Relaxed crystal structures

TiFe (Pm-3m), relaxed in PBE:
{"group": "Pm-3m", "cell": {"a": 2.954}, "sites": [["Fe", "1a", 0, 0, 0], ["Ti", "1b", 0.5, 0.5, 0.5]]}

TiNi (Pm-3m), relaxed in PBE:
{"group": "Pm-3m", "cell": {"a": 3.011}, "sites": [["Ni", "1a", 0, 0, 0], ["Ti", "1b", 0.5, 0.5, 0.5]]}

TiSi (Pm-3m), relaxed in PBE:
{"group": "Pm-3m", "cell": {"a": 3.114}, "sites": [["Si", "1a", 0, 0, 0], ["Ti", "1b", 0.5, 0.5, 0.5]]}

TiS (Pm-3m), relaxed in PBE:
{"group": "Pm-3m", "cell": {"a": 3.053}, "sites": [["S", "1a", 0, 0, 0], ["Ti", "1b", 0.5, 0.5, 0.5]]}
